Relaxed point defects in C2B9N9 (Pm)

Each is one defect in a periodic cell, named by the atoms that it adds and removes. Nearby atoms may have rearranged, and its site needn't be the most stable one. Unless it was free, the lattice is the bulk crystal's, which may come from another functional.

One interstitial C atom (B54C13N54, charge +1, atomic moments summing to 0.6 μB), loosely relaxed in r2SCAN+rVV10:
121
Lattice="-8.6461 0 -0.005 -0.0074 0 -9.7946 0 -12.4898 0" pbc="T T T"
C -8.613 -12.488 -9.774
C -2.255 -11.271 -9.776
N -2.876 -10.018 -9.782
B -6.47 -8.76 -9.796
N -5.035 -8.732 -9.765
N -5.033 -3.755 -9.766
N -2.875 -2.469 -9.782
C -2.256 -1.215 -9.777
C -6.492 -11.267 -9.677
B -4.319 -9.973 -9.729
B -4.318 -2.514 -9.729
C -6.491 -1.22 -9.679
C -5.093 -1.224 -9.651
C -2.968 0.001 -9.671
C -7.188 -12.488 -9.608
C -4.411 -12.488 -9.615
C -5.094 -11.262 -9.65
B -2.881 -7.494 -6.558
N -1.439 -7.495 -6.562
N -7.925 -6.245 -6.557
B -5.043 -6.245 -6.551
N -3.602 -6.245 -6.561
B -0.72 -6.245 -6.564
B -2.881 -4.996 -6.559
N -1.44 -4.995 -6.563
N -7.923 -11.241 -6.479
B -5.041 -11.242 -6.485
N -3.599 -11.241 -6.483
B -0.719 -11.241 -6.496
B -7.203 -9.991 -6.505
N -5.763 -9.992 -6.496
B -2.881 -9.993 -6.518
N -1.439 -9.992 -6.521
N -7.924 -8.743 -6.531
B -5.043 -8.744 -6.527
N -3.601 -8.743 -6.536
B -0.719 -8.743 -6.542
B -7.204 -7.493 -6.546
N -5.763 -7.494 -6.54
B -7.204 -4.997 -6.547
N -5.763 -4.996 -6.541
N -7.924 -3.747 -6.533
B -5.043 -3.747 -6.528
N -3.601 -3.747 -6.537
B -0.719 -3.747 -6.543
B -7.202 -2.499 -6.506
N -5.762 -2.498 -6.498
B -2.881 -2.498 -6.518
N -1.439 -2.498 -6.522
N -7.923 -1.249 -6.481
B -5.041 -1.248 -6.486
N -3.599 -1.249 -6.484
B -0.718 -1.25 -6.496
B -7.199 0 -6.479
N -5.76 0 -6.455
B -2.88 0 -6.486
N -1.436 0 -6.47
N -4.368 -12.488 -3.28
B -3.651 -11.238 -3.31
N -2.203 -11.237 -3.3
B -5.8 -9.983 -3.272
N -4.365 -9.992 -3.31
B -1.488 -9.985 -3.284
B -7.961 -8.732 -3.295
N -6.524 -8.742 -3.286
B -3.644 -8.742 -3.323
N -2.199 -8.744 -3.315
B -5.801 -7.49 -3.316
N -4.361 -7.495 -3.316
B -1.479 -7.491 -3.327
N -0.038 -7.493 -3.325
B -7.962 -6.244 -3.337
N -6.522 -6.244 -3.321
B -3.641 -6.245 -3.324
N -2.2 -6.245 -3.325
B -5.8 -4.998 -3.316
N -4.36 -4.995 -3.316
B -1.48 -4.998 -3.328
N -0.038 -4.995 -3.326
B -7.96 -3.756 -3.297
N -6.524 -3.746 -3.287
B -3.644 -3.748 -3.323
N -2.2 -3.745 -3.315
B -5.8 -2.506 -3.273
N -4.364 -2.497 -3.311
B -1.489 -2.503 -3.284
N -2.205 -1.251 -3.3
B -3.652 -1.25 -3.31
N -6.525 -11.24 -3.179
N -0.039 -9.994 -3.214
N -0.04 -2.496 -3.217
N -6.527 -1.249 -3.18
B -5.797 -0.001 -3.201
B -1.545 0 -3.168
B -7.936 -11.191 -3.088
B -7.937 -1.298 -3.09
N -0.049 0 -2.762
C -0.538 -0.001 -1.34
C -0.814 -11.323 -0.358
C -0.813 -1.165 -0.362
B -8.624 -9.995 -0.22
B -8.622 -2.491 -0.222
B -2.135 -8.758 -0.063
N -0.691 -8.756 -0.123
B -8.621 -7.496 -0.067
B -2.133 -6.244 -0.054
N -0.69 -6.243 -0.051
B -8.62 -4.99 -0.068
B -2.134 -3.73 -0.064
N -0.689 -3.73 -0.125
N -7.189 -10.044 -0.022
N -7.182 -7.505 -0.043
B -4.302 -7.49 -0.012
N -2.858 -7.502 -0.043
B -6.461 -6.243 -0.033
N -5.02 -6.243 -0.018
N -7.181 -4.981 -0.044
B -4.301 -4.998 -0.013
N -2.857 -4.984 -0.043
B -6.461 -3.727 -0.003
N -7.187 -2.443 -0.024

One interstitial C atom (B54C13N54, charge -1, atomic moments summing to 0.6 μB), loosely relaxed in r2SCAN+rVV10:
121
Lattice="-8.6461 0 -0.005 -0.0074 0 -9.7946 0 -12.4898 0" pbc="T T T"
B -6.418 -8.744 -9.754
N -4.984 -8.738 -9.754
N -7.133 -7.502 -9.772
B -4.259 -7.488 -9.773
N -2.837 -7.493 -9.786
B -6.438 -6.253 -9.778
N -4.992 -6.239 -9.766
B -8.61 -5.008 -9.798
N -7.161 -4.979 -9.791
B -4.279 -4.998 -9.776
N -2.839 -4.973 -9.775
B -6.44 -3.732 -9.784
N -5.001 -3.747 -9.775
B -2.113 -3.726 -9.776
N -0.677 -3.743 -9.777
B -8.625 -2.494 -9.776
N -7.172 -2.455 -9.773
B -4.303 -2.497 -9.768
N -2.849 -2.455 -9.762
C -6.508 -1.214 -9.759
C -5.097 -1.213 -9.754
C -0.771 -1.209 -9.753
C -7.256 -12.483 -9.75
C -4.39 -12.487 -9.744
C -0.067 -12.48 -9.749
C -6.509 -11.254 -9.741
C -5.092 -11.272 -9.738
C -2.197 -11.274 -9.735
C -0.776 -11.266 -9.728
N -2.852 -10.058 -9.739
B -8.64 -9.956 -9.737
N -7.156 -10.024 -9.725
B -4.288 -9.992 -9.744
C -2.184 -1.218 -9.75
C -2.936 -0.007 -9.738
N -0.679 -8.718 -9.071
B -7.2 -12.487 -6.561
N -7.919 -11.239 -6.552
B -5.038 -11.24 -6.559
N -5.759 -9.991 -6.55
B -5.039 -8.743 -6.555
N -3.599 -8.742 -6.552
N -7.923 -6.244 -6.554
B -5.041 -6.246 -6.551
B -7.203 -4.998 -6.558
N -7.922 -3.747 -6.553
B -7.201 -2.497 -6.555
N -7.919 -1.249 -6.556
B -5.038 -1.246 -6.556
B -0.715 -1.246 -6.553
B -2.875 -12.487 -6.549
N -3.597 -11.24 -6.546
B -0.716 -11.237 -6.541
B -7.202 -9.988 -6.543
B -2.875 -9.991 -6.545
N -1.438 -9.993 -6.515
N -7.919 -8.742 -6.513
B -0.717 -8.742 -6.546
B -7.203 -7.496 -6.547
N -5.76 -7.493 -6.546
B -2.876 -7.494 -6.544
N -1.439 -7.491 -6.513
N -3.6 -6.244 -6.54
B -0.719 -6.248 -6.542
N -5.761 -4.995 -6.549
B -2.878 -4.997 -6.542
N -1.438 -4.994 -6.538
B -5.041 -3.747 -6.548
N -3.599 -3.746 -6.54
B -0.718 -3.747 -6.547
N -5.759 -2.497 -6.55
B -2.878 -2.496 -6.544
N -1.436 -2.497 -6.544
N -3.596 -1.249 -6.546
N -5.758 0.001 -6.548
N -1.435 0.001 -6.535
N -0.045 -9.998 -3.451
N -0.044 -7.493 -3.46
B -7.973 -11.241 -3.382
N -2.206 -11.242 -3.356
B -1.485 -9.991 -3.414
B -7.976 -8.746 -3.419
N -6.533 -8.746 -3.353
B -3.645 -8.747 -3.371
N -2.211 -8.745 -3.447
B -1.484 -7.501 -3.412
B -7.974 -6.253 -3.366
N -6.53 -11.245 -3.349
B -3.646 -11.243 -3.338
B -5.811 -9.995 -3.345
N -4.369 -9.995 -3.346
B -5.812 -7.5 -3.33
N -4.37 -7.498 -3.329
B -3.647 -6.252 -3.308
N -6.531 -6.248 -3.323
N -2.206 -6.25 -3.332
B -5.81 -5.002 -3.289
N -4.367 -5 -3.274
B -1.486 -5.003 -3.304
N -0.044 -4.998 -3.316
B -7.971 -3.751 -3.295
N -6.528 -3.75 -3.28
B -3.647 -3.751 -3.272
N -2.205 -3.751 -3.27
B -5.808 -2.5 -3.286
N -4.366 -2.501 -3.275
B -1.486 -2.5 -3.284
N -0.044 -2.501 -3.285
N -6.528 -1.253 -3.308
N -2.205 -1.252 -3.3
B -7.97 -1.249 -3.313
B -3.646 -1.249 -3.297
B -5.809 -0.002 -3.321
N -4.367 -0.003 -3.321
B -1.486 0 -3.33
N -0.044 -0.004 -3.345
C -0.685 -8.719 -0.846
B -8.605 -7.543 -0.073
B -2.053 -8.778 -0.044
B -2.107 -6.243 -0.002
N -0.672 -6.23 -0.012

One interstitial C atom (B54C13N54, charge -3, atomic moments summing to 0.6 μB), loosely relaxed in r2SCAN+rVV10:
121
Lattice="-8.6461 0 -0.005 -0.0074 0 -9.7946 0 -12.4898 0" pbc="T T T"
C -7.293 -12.464 -9.788
C -2.979 -12.47 -9.751
C -0.109 -12.461 -9.762
C -6.546 -11.24 -9.786
B -4.35 -9.835 -9.759
B -2.281 -8.678 -9.756
B -0.014 -7.492 -9.762
B -6.449 -6.256 -9.767
B -8.642 -4.993 -9.772
B -4.328 -5.03 -9.764
B -2.159 -3.723 -9.758
N -0.716 -3.738 -9.767
B -4.345 -2.486 -9.794
B -0.018 -2.478 -9.783
N -2.892 -2.448 -9.791
C -5.137 -1.185 -9.794
C -2.236 -1.193 -9.768
C -0.815 -1.198 -9.76
C -0.809 -11.249 -9.739
N -7.226 -9.997 -9.735
N -7.21 -7.498 -9.692
N -0.724 -6.227 -9.695
N -2.878 -4.975 -9.672
C -2.235 -11.237 -9.643
B -4.246 -7.635 -9.64
B -6.502 -8.746 -9.468
B -2.154 -6.223 -9.456
N -2.877 -10.055 -9.42
N -2.833 -7.429 -8.954
N -5.133 -8.743 -8.937
B -5.048 -8.756 -7.201
B -2.862 -7.497 -7.196
N -3.594 -8.752 -6.876
N -5.767 -7.481 -6.767
N -3.606 -6.229 -6.776
N -5.772 -10.013 -6.749
B -2.899 -9.953 -6.674
N -1.416 -7.493 -6.747
B -5.034 -6.261 -6.67
B -5.048 -11.229 -6.617
N -3.604 -11.238 -6.583
B -7.187 -9.997 -6.622
N -1.437 -9.987 -6.59
N -7.913 -8.745 -6.62
B -0.715 -8.734 -6.64
B -7.179 -7.494 -6.622
B -0.718 -6.266 -6.604
B -2.895 -5.016 -6.618
N -1.44 -4.999 -6.597
B -7.206 -12.485 -6.527
B -2.889 -12.473 -6.534
N -7.927 -11.244 -6.524
B -0.726 -11.227 -6.537
N -7.919 -6.244 -6.508
B -7.2 -5.005 -6.5
N -5.761 -4.996 -6.505
B -5.045 -3.753 -6.502
B -0.727 -3.756 -6.533
N -7.928 -3.749 -6.501
N -3.604 -3.746 -6.509
B -7.209 -2.5 -6.505
N -5.767 -2.499 -6.49
B -2.887 -2.499 -6.511
N -1.443 -2.499 -6.516
N -7.927 -1.252 -6.513
B -5.046 -1.244 -6.511
N -3.603 -1.249 -6.509
B -0.725 -1.243 -6.518
N -5.766 -0.004 -6.514
N -1.443 0.001 -6.507
B -7.911 -11.259 -3.377
N -6.474 -11.267 -3.394
N -8.631 -10.018 -3.364
N -6.478 -1.272 -3.358
N -8.638 -0.023 -3.354
B -5.752 -0.018 -3.377
N -4.314 -0.028 -3.381
N -2.151 -11.265 -3.278
B -3.605 -11.245 -3.301
B -5.732 -10.016 -3.304
B -1.437 -9.995 -3.293
B -7.907 -8.77 -3.33
N -6.473 -8.765 -3.27
N -8.632 -7.518 -3.339
B -5.738 -7.516 -3.269
B -1.439 -7.541 -3.268
B -7.92 -6.274 -3.332
N -6.482 -6.262 -3.329
N -8.641 -5.016 -3.297
B -5.757 -5.023 -3.318
N -4.318 -5.011 -3.31
B -1.441 -5.032 -3.266
B -7.922 -3.771 -3.306
N -6.479 -3.767 -3.312
B -3.598 -3.772 -3.309
N -2.154 -3.768 -3.277
N -8.639 -2.519 -3.304
B -5.759 -2.517 -3.334
N -4.317 -2.52 -3.329
B -1.437 -2.518 -3.298
B -7.919 -1.266 -3.338
B -3.597 -1.266 -3.343
N -2.154 -1.272 -3.32
B -1.437 -0.011 -3.313
N -4.32 -10.033 -3.217
N -2.134 -8.77 -3.211
N -4.325 -7.498 -3.177
B -3.607 -6.284 -3.245
N -2.154 -6.269 -3.223
B -3.59 -8.775 -2.705
C -3.652 -8.653 -1.071
C -5.13 -11.209 -0.053
N -0.752 -8.702 -0.066
C -4.431 -12.438 -0.008
B -0.038 -9.941 -0.005
N -5.007 -6.284 -0.012
N -7.188 -4.984 -0.01
N -5.033 -3.751 -0.006
B -6.472 -3.724 -0.021
N -7.202 -2.446 -0.017
C -6.538 -1.193 -0.011

One interstitial N atom (B54C12N55, charge +1), loosely relaxed in r2SCAN+rVV10:
121
Lattice="-8.6461 0 -0.005 -0.0074 0 -9.7946 0 -12.4898 0" pbc="T T T"
C -5.151 -11.273 -9.754
C -6.553 -11.243 -9.778
B -4.311 -4.995 -9.756
B -6.478 -3.722 -9.765
N -5.041 -3.749 -9.776
B -2.148 -3.738 -9.754
B -4.367 -2.5 -9.779
N -2.896 -2.453 -9.778
B -0.029 -2.497 -9.764
N -7.23 -2.447 -9.786
C -6.581 -1.22 -9.794
C -5.177 -1.224 -9.767
C -0.824 -1.204 -9.775
C -4.488 -0.019 -9.759
C -3.055 -0.036 -9.793
N -7.147 -9.992 -9.688
B -4.347 -9.988 -9.737
B -2.113 -8.76 -9.738
N -5.006 -8.727 -9.665
B -4.29 -7.483 -9.711
N -2.848 -7.514 -9.725
B -6.458 -6.225 -9.681
N -5.015 -6.24 -9.72
B -2.139 -6.239 -9.698
B -8.63 -4.979 -9.699
N -7.191 -4.969 -9.712
N -2.87 -4.981 -9.739
N -0.719 -3.741 -9.74
B -6.429 -8.719 -9.618
N -0.677 -8.683 -9.557
N -7.173 -7.476 -9.599
B -8.616 -7.436 -9.562
N -0.703 -6.212 -9.624
B -7.213 -12.477 -6.6
N -5.773 -12.477 -6.584
B -2.891 -12.476 -6.582
N -1.449 -12.476 -6.598
N -7.934 -11.228 -6.618
B -5.054 -11.229 -6.578
N -3.612 -11.227 -6.584
B -0.729 -11.227 -6.599
B -7.216 -9.978 -6.571
N -5.774 -9.979 -6.559
B -2.891 -9.978 -6.555
N -1.451 -9.979 -6.579
N -7.933 -1.237 -6.59
B -5.052 -1.235 -6.567
N -3.61 -1.236 -6.569
B -0.728 -1.235 -6.574
N -7.934 -8.728 -6.53
B -5.053 -8.731 -6.513
N -3.612 -8.73 -6.518
B -0.729 -8.731 -6.529
B -7.214 -7.481 -6.484
N -5.772 -7.481 -6.478
B -2.89 -7.482 -6.481
N -1.449 -7.481 -6.48
N -7.934 -6.231 -6.462
B -5.052 -6.233 -6.465
N -3.61 -6.232 -6.464
B -0.729 -6.232 -6.459
B -7.213 -4.983 -6.473
N -5.771 -4.982 -6.474
B -2.889 -4.984 -6.469
N -1.449 -4.982 -6.461
N -7.934 -3.734 -6.504
B -5.052 -3.733 -6.5
N -3.61 -3.734 -6.5
B -0.729 -3.734 -6.493
B -7.213 -2.486 -6.541
N -5.772 -2.485 -6.542
B -2.89 -2.485 -6.528
N -1.449 -2.485 -6.539
N -8.627 -10.031 -3.619
B -7.912 -11.286 -3.537
N -6.474 -11.282 -3.451
N -2.154 -11.282 -3.482
B -1.428 -10.032 -3.464
N -8.637 -0.043 -3.486
B -1.434 -0.04 -3.462
B -3.592 -11.284 -3.419
B -5.752 -10.036 -3.398
N -4.312 -10.034 -3.366
B -7.912 -8.785 -3.443
N -6.474 -8.785 -3.357
N -2.153 -8.784 -3.366
B -7.916 -1.288 -3.38
N -2.148 -1.29 -3.353
B -5.755 -0.041 -3.397
N -4.314 -0.042 -3.383
B -3.591 -8.785 -3.328
N -8.635 -7.542 -3.308
B -5.754 -7.537 -3.268
B -1.433 -7.54 -3.301
N -8.634 -2.537 -3.284
B -5.756 -2.537 -3.274
N -4.313 -2.534 -3.252
B -1.43 -2.539 -3.288
N -6.475 -1.29 -3.349
B -3.591 -1.287 -3.338
N -4.312 -7.535 -3.241
B -7.915 -6.292 -3.237
N -6.474 -6.287 -3.213
B -3.593 -6.286 -3.217
N -2.151 -6.289 -3.216
N -8.635 -5.041 -3.201
B -5.754 -5.036 -3.204
N -4.312 -5.034 -3.186
B -1.431 -5.039 -3.209
B -7.918 -3.789 -3.234
N -6.476 -3.786 -3.211
B -3.593 -3.784 -3.221
N -2.151 -3.787 -3.208
N -0.603 -10.415 -1.265
C -0.958 -11.387 -0.467
B -8.488 -9.74 -0.272
C -2.368 -11.332 -0.128
C -0.099 -0.009 -0.063
C -7.309 -12.465 -0.04
N -2.885 -10.061 -0.029
C -2.249 -1.241 -0.011

One interstitial N atom (B54C12N55, charge -1), loosely relaxed in r2SCAN+rVV10:
121
Lattice="-8.6461 0 -0.005 -0.0074 0 -9.7946 0 -12.4898 0" pbc="T T T"
C -4.598 -12.426 -9.761
N -7.319 -9.932 -9.761
B -2.281 -8.69 -9.782
N -7.367 -2.382 -9.762
C -5.302 -1.148 -9.751
C -3.149 -12.435 -9.744
B -6.598 -8.676 -9.685
N -5.164 -8.659 -9.713
N -0.855 -8.628 -9.676
N -7.337 -7.419 -9.651
B -4.454 -7.412 -9.721
N -3.016 -7.433 -9.717
B -6.623 -6.166 -9.693
N -5.18 -6.166 -9.712
B -2.302 -6.173 -9.685
N -7.348 -4.904 -9.699
B -4.466 -4.922 -9.726
N -3.025 -4.913 -9.698
B -0.144 -4.914 -9.671
B -6.63 -3.65 -9.743
N -5.193 -3.679 -9.742
B -2.309 -3.656 -9.691
N -0.87 -3.672 -9.674
B -4.496 -2.428 -9.732
N -3.045 -2.395 -9.698
B -0.171 -2.421 -9.685
C -2.389 -1.153 -9.713
C -0.974 -1.143 -9.674
B -0.14 -7.398 -9.625
N -0.862 -6.153 -9.629
B -2.899 -12.487 -6.578
N -7.943 -11.242 -6.647
B -5.063 -11.242 -6.598
N -3.622 -11.241 -6.581
B -0.739 -11.239 -6.605
B -7.227 -9.993 -6.611
N -5.784 -9.992 -6.592
B -2.898 -9.995 -6.559
N -1.461 -9.993 -6.591
N -7.944 -8.74 -6.582
B -7.225 -2.497 -6.556
N -5.783 -2.499 -6.555
N -7.943 -1.252 -6.601
B -5.062 -1.247 -6.58
N -3.62 -1.25 -6.564
B -0.739 -1.245 -6.575
B -7.224 0.001 -6.627
N -5.783 -0.002 -6.603
N -1.459 0.001 -6.58
B -5.064 -8.747 -6.543
N -3.622 -8.744 -6.528
B -0.739 -8.749 -6.546
B -7.225 -7.497 -6.53
N -5.783 -7.494 -6.523
B -2.901 -7.499 -6.489
N -1.46 -7.497 -6.484
N -7.945 -6.245 -6.49
B -5.063 -6.248 -6.494
N -3.621 -6.246 -6.475
B -0.742 -6.249 -6.471
B -7.225 -4.998 -6.497
N -5.783 -4.996 -6.497
B -2.902 -4.997 -6.474
N -1.46 -4.997 -6.464
N -7.945 -3.748 -6.515
B -5.063 -3.746 -6.514
N -3.621 -3.748 -6.5
B -0.742 -3.746 -6.498
B -2.901 -2.496 -6.529
N -1.46 -2.498 -6.53
N -8.466 -10.061 -3.671
B -7.759 -11.304 -3.559
N -6.31 -11.33 -3.501
B -7.76 -8.849 -3.474
N -8.48 -0.084 -3.484
B -5.586 -10.083 -3.408
N -6.307 -8.829 -3.416
N -2 -1.35 -3.375
B -7.769 -1.325 -3.393
N -6.325 -1.339 -3.385
B -5.598 -0.087 -3.422
N -4.159 -0.096 -3.389
B -1.283 -0.087 -3.405
N -1.998 -11.352 -3.323
B -3.416 -11.337 -3.334
N -4.151 -10.088 -3.282
N -8.476 -7.592 -3.266
B -5.591 -7.592 -3.293
N -6.32 -6.338 -3.253
B -7.77 -3.835 -3.253
N -8.487 -2.586 -3.306
B -5.607 -2.583 -3.302
N -4.165 -2.59 -3.284
B -1.284 -2.59 -3.307
B -3.44 -1.339 -3.347
B -3.408 -8.848 -3.183
N -4.15 -7.591 -3.212
B -1.278 -7.61 -3.165
B -7.766 -6.347 -3.242
B -3.439 -6.342 -3.19
N -1.999 -6.342 -3.174
N -8.487 -5.088 -3.211
B -5.608 -5.088 -3.231
N -4.165 -5.088 -3.205
B -1.283 -5.095 -3.207
N -6.327 -3.835 -3.245
B -3.446 -3.839 -3.24
N -2.003 -3.843 -3.234
N -1.984 -8.842 -3.056
B -1.174 -10.142 -2.934
N -0.567 -10.461 -1.492
C -1.048 -11.32 -0.496
B -0.055 -9.736 -0.397
C -7.451 -12.405 -0.099
C -0.261 -12.442 -0.118
C -6.692 -11.178 -0.051
C -2.413 -11.229 -0.116
N -3.025 -9.964 -0.081
C -5.277 -11.204 -0.005
B -4.473 -9.919 -0.005
C -6.704 -1.137 -0.008

One interstitial N atom (B54C12N55, charge -3), loosely relaxed in r2SCAN+rVV10:
121
Lattice="-8.6461 0 -0.005 -0.0074 0 -9.7946 0 -12.4898 0" pbc="T T T"
C -4.51 -12.316 -9.779
C -0.178 -12.328 -9.777
B -0.106 -9.821 -9.783
N -7.316 -7.349 -9.751
N -0.825 -6.095 -9.781
B -0.109 -4.858 -9.789
N -7.31 -4.823 -9.775
B -6.58 -3.57 -9.788
N -5.141 -3.584 -9.762
B -2.256 -3.577 -9.781
B -4.432 -2.332 -9.778
C -2.306 -1.058 -9.77
C -0.889 -1.061 -9.784
C -5.218 -1.046 -9.782
C -3.043 -12.339 -9.678
B -6.546 -8.597 -9.726
B -6.599 -6.093 -9.726
N -5.16 -6.066 -9.653
B -2.277 -6.113 -9.695
B -4.428 -4.837 -9.713
N -2.986 -4.82 -9.719
C -0.887 -11.126 -9.648
N -5.143 -8.556 -9.599
B -4.429 -7.32 -9.612
N -2.996 -7.324 -9.587
C -2.295 -11.132 -9.472
N -2.93 -9.95 -8.927
B -2.902 -9.968 -7.272
N -3.619 -11.241 -6.803
N -1.438 -9.978 -6.818
N -3.621 -8.714 -6.793
B -2.905 -12.459 -6.676
B -5.035 -11.229 -6.681
B -0.737 -11.208 -6.691
N -5.77 -9.981 -6.652
B -0.737 -8.751 -6.671
B -5.033 -8.732 -6.65
B -7.214 -12.472 -6.582
N -5.775 -12.481 -6.571
N -1.453 -12.476 -6.65
N -7.932 -11.229 -6.596
B -7.204 -9.982 -6.606
N -7.933 -8.734 -6.572
B -2.904 -7.502 -6.642
N -1.451 -7.485 -6.633
N -7.94 -1.238 -6.571
B -5.058 -1.233 -6.565
N -3.617 -1.24 -6.567
B -0.74 -1.225 -6.596
B -7.212 -7.493 -6.516
N -5.774 -7.484 -6.493
N -7.939 -6.237 -6.504
B -5.056 -6.242 -6.475
N -3.617 -6.236 -6.485
B -0.739 -6.249 -6.547
B -7.223 -4.991 -6.492
N -5.781 -4.985 -6.461
B -2.901 -4.994 -6.493
N -1.456 -4.988 -6.514
N -7.942 -3.737 -6.52
B -5.061 -3.738 -6.49
N -3.619 -3.737 -6.489
B -0.741 -3.738 -6.526
B -7.224 -2.484 -6.54
N -5.781 -2.49 -6.524
B -2.9 -2.482 -6.536
N -1.456 -2.488 -6.55
B -7.807 -11.416 -3.409
N -6.372 -11.426 -3.427
B -3.5 -11.404 -3.373
N -2.046 -11.421 -3.371
N -8.519 -10.171 -3.399
B -1.327 -10.151 -3.366
B -7.821 -1.423 -3.351
N -6.379 -1.431 -3.364
B -3.498 -1.426 -3.356
N -8.535 -0.179 -3.391
B -5.652 -0.176 -3.402
N -4.213 -0.189 -3.413
B -1.337 -0.167 -3.366
B -5.623 -10.177 -3.333
N -4.218 -10.19 -3.315
B -7.794 -8.924 -3.323
N -2.023 -8.92 -3.307
N -8.519 -7.671 -3.32
B -1.328 -7.7 -3.274
B -7.806 -6.432 -3.264
N -8.537 -5.176 -3.255
B -7.822 -3.929 -3.268
N -6.379 -3.925 -3.254
N -8.541 -2.678 -3.3
B -5.66 -2.676 -3.306
N -4.218 -2.681 -3.302
B -1.339 -2.676 -3.294
N -2.055 -1.431 -3.345
N -6.36 -8.925 -3.238
N -6.367 -6.423 -3.207
N -2.047 -6.429 -3.178
B -5.653 -5.18 -3.21
N -4.214 -5.177 -3.191
B -1.339 -5.191 -3.224
B -3.499 -3.934 -3.247
N -2.055 -3.928 -3.243
B -5.619 -7.682 -3.138
B -3.501 -6.457 -3.112
N -4.209 -7.674 -2.984
B -3.435 -9.013 -2.677
N -3.23 -9.377 -1.224
C -5.169 -11.087 -0.087
B -4.243 -9.765 -0.13
B -2.387 -8.726 -0.126
N -0.831 -8.604 -0.105
C -7.352 -12.323 -0.031
C -6.586 -11.096 -0.046
N -7.284 -9.866 -0.023
B -0.12 -7.372 -0.028
N -0.809 -3.599 -0.002
N -7.296 -2.303 -0.025
N -2.972 -2.305 -0.004
B -0.102 -2.344 -0.014
C -6.622 -1.052 -0.025

One interstitial N atom (B54C12N55, charge -2, atomic moments summing to 0.7 μB), loosely relaxed in r2SCAN+rVV10:
121
Lattice="-8.6461 0 -0.005 -0.0074 0 -9.7946 0 -12.4898 0" pbc="T T T"
C -4.511 -12.309 -9.783
C -0.176 -12.328 -9.783
B -0.111 -9.816 -9.778
N -0.829 -6.087 -9.782
N -7.31 -4.817 -9.774
B -0.107 -4.849 -9.79
B -6.576 -3.565 -9.787
N -5.138 -3.575 -9.76
B -2.254 -3.571 -9.779
B -4.427 -2.326 -9.779
C -2.304 -1.053 -9.777
C -0.889 -1.055 -9.791
C -5.217 -1.039 -9.786
C -3.044 -12.329 -9.684
C -0.888 -11.124 -9.651
B -6.56 -8.591 -9.721
N -7.321 -7.344 -9.743
B -6.602 -6.085 -9.713
B -2.276 -6.1 -9.69
B -4.428 -4.827 -9.7
N -2.985 -4.815 -9.711
N -5.149 -8.547 -9.581
B -4.439 -7.304 -9.581
N -3.002 -7.32 -9.568
N -5.163 -6.057 -9.627
C -2.286 -11.14 -9.459
N -2.935 -9.946 -8.96
B -2.903 -9.971 -7.23
N -3.622 -11.244 -6.814
N -1.438 -9.981 -6.826
N -3.626 -8.717 -6.794
B -2.905 -12.464 -6.678
B -5.04 -11.233 -6.683
B -0.737 -11.215 -6.69
N -5.773 -9.985 -6.652
B -0.74 -8.749 -6.671
B -7.216 -12.475 -6.58
N -5.777 -12.483 -6.571
N -1.455 -12.479 -6.65
N -7.935 -11.231 -6.597
B -7.209 -9.983 -6.604
N -7.937 -8.736 -6.571
B -5.04 -8.735 -6.644
B -2.906 -7.502 -6.636
N -1.455 -7.486 -6.631
N -7.94 -1.241 -6.569
B -5.058 -1.236 -6.565
N -3.617 -1.242 -6.57
B -0.74 -1.229 -6.591
B -7.217 -7.493 -6.514
N -5.777 -7.487 -6.492
N -7.941 -6.238 -6.502
B -5.059 -6.243 -6.473
N -3.619 -6.239 -6.485
B -0.74 -6.248 -6.543
B -7.223 -4.992 -6.491
N -5.782 -4.987 -6.459
B -2.901 -4.996 -6.491
N -1.457 -4.989 -6.513
N -7.943 -3.739 -6.52
B -5.062 -3.739 -6.489
N -3.62 -3.74 -6.489
B -0.74 -3.739 -6.524
B -7.223 -2.487 -6.538
N -5.781 -2.491 -6.525
B -2.901 -2.486 -6.535
N -1.457 -2.489 -6.549
B -7.805 -11.429 -3.412
N -6.368 -11.435 -3.425
B -3.494 -11.424 -3.381
N -2.042 -11.43 -3.361
N -8.517 -10.181 -3.402
B -1.32 -10.167 -3.372
B -7.812 -1.434 -3.356
N -6.372 -1.441 -3.368
B -3.489 -1.437 -3.365
N -8.531 -0.191 -3.393
B -5.648 -0.188 -3.407
N -4.209 -0.199 -3.422
B -1.33 -0.181 -3.368
B -5.628 -10.189 -3.326
N -4.213 -10.205 -3.3
B -7.795 -8.935 -3.324
N -2.018 -8.933 -3.295
N -8.516 -7.68 -3.317
B -1.32 -7.703 -3.269
B -7.803 -6.438 -3.27
N -8.53 -5.184 -3.257
B -7.813 -3.937 -3.274
N -6.371 -3.935 -3.262
B -3.491 -3.94 -3.256
N -8.533 -2.686 -3.301
B -5.652 -2.686 -3.314
N -4.21 -2.689 -3.31
B -1.33 -2.687 -3.3
N -2.047 -1.441 -3.349
N -6.359 -8.935 -3.235
B -5.625 -7.69 -3.155
N -6.363 -6.432 -3.223
N -2.041 -6.439 -3.174
B -5.646 -5.188 -3.225
N -4.206 -5.186 -3.205
B -1.329 -5.196 -3.226
N -2.048 -3.938 -3.247
B -3.491 -6.455 -3.129
N -4.208 -7.678 -3.01
B -3.449 -8.996 -2.773
N -3.308 -9.231 -1.225
C -5.174 -11.08 -0.088
B -4.273 -9.758 -0.078
B -2.365 -8.692 -0.059
N -0.838 -8.596 -0.098
C -7.351 -12.317 -0.035
C -6.591 -11.088 -0.05
N -7.29 -9.86 -0.023
B -0.123 -7.358 -0.024
N -0.807 -3.592 -0.005
N -7.292 -2.295 -0.029
N -2.966 -2.296 -0.005
B -0.096 -2.342 -0.019
C -6.621 -1.047 -0.03
